Relaxed structures: Cmcm ScSi(111) on P63/mmc Ti2AlC(0001)

2 cells of ScSi(111) on 7 of Ti2AlC(0001), with [1-10] along [1-100]; the film is strained by +3.2% and −1.4% in the plane and −0.2% along its normal. The learned potential PET-MAD placed the film on the substrate, for up to three pairs of terminations. DFT then relaxed up to 6 Å on each side of the interface, with the rest of the substrate held and the rest of the film rigid, and the same atoms of each slab alone.

The interface (14 Al, 14 C, 20 Sc, 20 Si and 28 Ti atoms), relaxed in r2SCAN+rVV10:
96
Lattice="0 5.2862 0 -10.682 -2.6431 0 0 0 38.4" pbc="T T F"
Al -10.676 -0.883 6.855
Al -7.624 -0.883 6.855
Al -4.572 -0.883 6.855
Al -9.15 1.76 6.855
Al -6.098 1.76 6.855
Al -3.046 1.76 6.855
Al -1.52 4.403 6.855
Ti -9.155 -1.762 9.088
Ti -10.681 0.881 9.088
Ti -7.629 0.881 9.088
Ti -4.577 0.881 9.088
Ti -1.525 0.881 9.088
Ti -6.103 3.524 9.088
Ti -3.051 3.524 9.088
C -9.155 -0.001 10.251
C -6.103 -0.001 10.251
C -3.051 -0.001 10.251
C -10.681 2.642 10.251
C -7.629 2.642 10.251
C -4.577 2.642 10.251
C -1.525 2.642 10.251
Ti -7.629 -0.881 11.398
Ti -4.577 -0.882 11.398
Ti -9.155 1.762 11.398
Ti -6.103 1.762 11.398
Ti -3.051 1.762 11.398
Ti 0.001 1.762 11.398
Ti -1.525 4.405 11.398
Al -9.156 -1.762 13.646
Al -7.63 0.881 13.646
Al -4.578 0.881 13.646
Al -1.526 0.881 13.646
Al -6.104 3.524 13.646
Al -3.052 3.524 13.646
Al 0 3.524 13.646
Ti -10.651 -0.897 15.945
Ti -7.649 -0.886 15.931
Ti -4.565 -0.874 15.876
Ti -3.045 1.748 15.889
Ti -6.117 1.761 15.895
Ti -1.515 4.428 15.918
Ti -9.159 1.776 15.956
C -6.098 -0.003 17.023
C -4.572 2.628 16.994
C -1.529 2.646 17.021
C -9.14 -0.009 17.102
C -3.056 0.002 17.058
C 0 0.023 17.129
C -7.628 2.654 17.096
Ti -7.594 0.874 18.218
Ti -4.588 0.898 18.21
Ti -1.577 0.929 18.225
Ti -6.049 3.523 18.151
Ti -3.079 3.492 18.162
Ti -0.029 3.522 18.175
Ti -9.107 -1.761 18.362
Si -7.018 -0.692 20.262
Si -1.526 3.292 20.281
Si -3.343 1.732 20.45
Sc -4.192 -0.826 20.706
Sc -9.455 0.525 20.747
Sc -6.196 1.921 21.012
Sc -0.793 0.51 21.094
Si -8.75 3.116 21.176
Si -9.714 -0.796 23.009
Si -4.408 3.2 23.003
Sc -6.897 -0.885 23.069
Sc -1.575 3.067 23.056
Sc -3.596 0.498 23.618
Sc -8.937 1.814 23.664
Si -0.804 0.328 23.82
Si -6.126 1.659 23.795
Si -1.714 1.772 25.541
Si -7.055 3.093 25.541
Sc -9.548 -0.955 25.695
Sc -4.207 3.01 25.695
Sc -6.287 0.365 26.26
Sc -0.946 4.329 26.26
Si -3.44 0.28 26.413
Si -8.781 1.602 26.413
Si -9.689 -2.27 28.12
Si -4.348 1.695 28.12
Sc -1.526 1.59 28.285
Sc -6.867 2.911 28.285
Sc -8.902 0.277 28.838
Sc -3.561 4.241 28.838
Si -6.083 0.201 28.971
Si -0.742 4.166 28.971
Si -1.639 0.221 30.815
Si -6.98 1.543 30.815
Sc -4.116 1.516 30.834
Sc -9.457 2.838 30.834
Sc -6.226 -1.092 31.332
Sc -0.884 2.873 31.332
Si -8.802 0.151 31.63
Si -3.461 4.116 31.63

The strained slab of Cmcm ScSi(111) alone (20 Sc and 20 Si atoms), relaxed in r2SCAN+rVV10:
40
Lattice="0 5.2862 0 -10.682 -2.6431 0 0 0 25.6" pbc="T T F"
Si -7.018 -0.755 7.137
Si -1.677 3.21 7.137
Sc -4.239 -0.833 7.429
Sc -9.58 0.489 7.429
Si -8.831 -2.145 7.918
Sc -0.998 0.533 7.927
Si -3.49 1.819 7.918
Sc -6.339 1.855 7.927
Si -9.721 -0.786 9.794
Si -4.38 3.179 9.794
Sc -6.903 -0.881 9.911
Sc -1.562 3.084 9.911
Sc -3.587 0.481 10.476
Sc -8.928 1.803 10.476
Si -0.774 0.344 10.636
Si -6.115 1.666 10.636
Si -1.685 1.767 12.363
Si -7.026 3.089 12.363
Sc -9.519 -0.959 12.517
Sc -4.178 3.006 12.517
Sc -6.258 0.36 13.082
Sc -0.917 4.325 13.082
Si -3.41 0.276 13.235
Si -8.751 1.597 13.235
Si -9.66 -2.274 14.942
Si -4.319 1.691 14.942
Sc -1.496 1.585 15.107
Sc -6.837 2.907 15.107
Sc -8.872 0.272 15.66
Sc -3.531 4.237 15.66
Si -6.053 0.197 15.793
Si -0.712 4.162 15.793
Si -1.61 0.217 17.637
Si -6.951 1.539 17.637
Sc -4.087 1.512 17.656
Sc -9.428 2.833 17.656
Sc -6.196 -1.096 18.154
Sc -0.855 2.869 18.154
Si -8.773 0.147 18.452
Si -3.432 4.112 18.452

The interface (14 Al, 14 C, 20 Sc, 20 Si and 28 Ti atoms), relaxed in r2SCAN+rVV10:
96
Lattice="0 5.2862 0 -10.682 -2.6431 0 0 0 38.4" pbc="T T F"
Ti -7.629 -0.884 6.948
Ti -4.577 -0.883 6.948
Ti -9.155 1.76 6.948
Ti -6.103 1.76 6.948
Ti -3.051 1.76 6.948
Ti 0.001 1.76 6.948
Ti -1.525 4.403 6.948
C -9.154 -0.003 8.099
C -6.102 -0.003 8.099
C -3.05 -0.003 8.099
C -10.68 2.64 8.099
C -7.628 2.64 8.099
C -4.576 2.64 8.099
C -1.524 2.64 8.099
Ti -9.153 -1.765 9.247
Ti -10.679 0.878 9.247
Ti -7.627 0.878 9.247
Ti -4.575 0.879 9.247
Ti -1.523 0.879 9.247
Ti -6.101 3.522 9.247
Ti -3.049 3.522 9.247
Al -7.63 -0.881 11.505
Al -4.578 -0.881 11.505
Al -9.156 1.762 11.505
Al -6.104 1.762 11.505
Al -3.052 1.762 11.505
Al 0 1.762 11.505
Al -1.526 4.405 11.505
Ti -7.641 0.882 13.746
Ti -6.102 3.518 13.741
Ti -9.164 -1.757 13.774
Ti -4.557 0.888 13.758
Ti -1.518 0.893 13.812
Ti -3.025 3.518 13.794
Ti -0.013 3.52 13.801
C -10.681 -2.639 14.945
C -9.156 -0.005 14.917
C -6.109 0.004 14.859
C -3.033 0.009 14.931
C -4.566 2.632 14.903
C -7.63 2.652 14.882
C -1.524 2.637 14.995
Ti -4.595 -0.873 15.986
Ti -9.136 1.764 16.047
Ti -6.122 1.752 16.021
Ti -10.652 -0.889 16.121
Ti -7.603 -0.866 16.056
Ti -3.071 1.755 16.133
Ti -1.511 4.41 16.123
Al -6.014 3.389 18.154
Al -3.242 3.869 18.223
Al -8.885 -1.844 18.283
Al -4.968 0.778 18.326
Al -7.694 0.942 18.316
Al -10.507 1.048 18.314
Al -1.574 0.746 18.543
Si -9.819 -0.593 20.241
Si -4.553 3.276 20.296
Sc -1.707 3.219 20.506
Sc -7.043 -0.78 20.567
Sc -9.083 1.927 20.928
Sc -3.723 0.574 20.979
Si -0.925 0.527 21.093
Si -6.303 1.779 21.059
Si -1.887 1.926 22.873
Si -7.23 3.189 22.879
Sc -9.755 -0.834 22.983
Sc -4.417 3.118 22.987
Sc -6.446 0.515 23.572
Sc -1.095 4.5 23.551
Si -3.631 0.392 23.719
Si -8.977 1.707 23.712
Si -9.886 -2.142 25.445
Si -4.545 1.823 25.445
Sc -1.698 1.74 25.599
Sc -7.038 3.062 25.599
Sc -3.777 -0.905 26.164
Sc -9.118 0.416 26.164
Si -6.271 0.332 26.317
Si -0.93 4.296 26.317
Si -1.838 0.425 28.024
Si -7.179 1.747 28.024
Sc -9.698 -2.324 28.189
Sc -4.357 1.641 28.189
Sc -6.392 -0.994 28.742
Sc -1.051 2.971 28.742
Si -8.914 0.253 28.875
Si -3.573 4.218 28.875
Sc -1.606 0.246 30.738
Si -4.471 0.273 30.719
Si -9.812 1.594 30.719
Sc -6.947 1.568 30.738
Sc -9.057 -1.04 31.236
Sc -3.716 2.925 31.236
Si -6.292 -1.119 31.534
Si -0.951 2.846 31.534
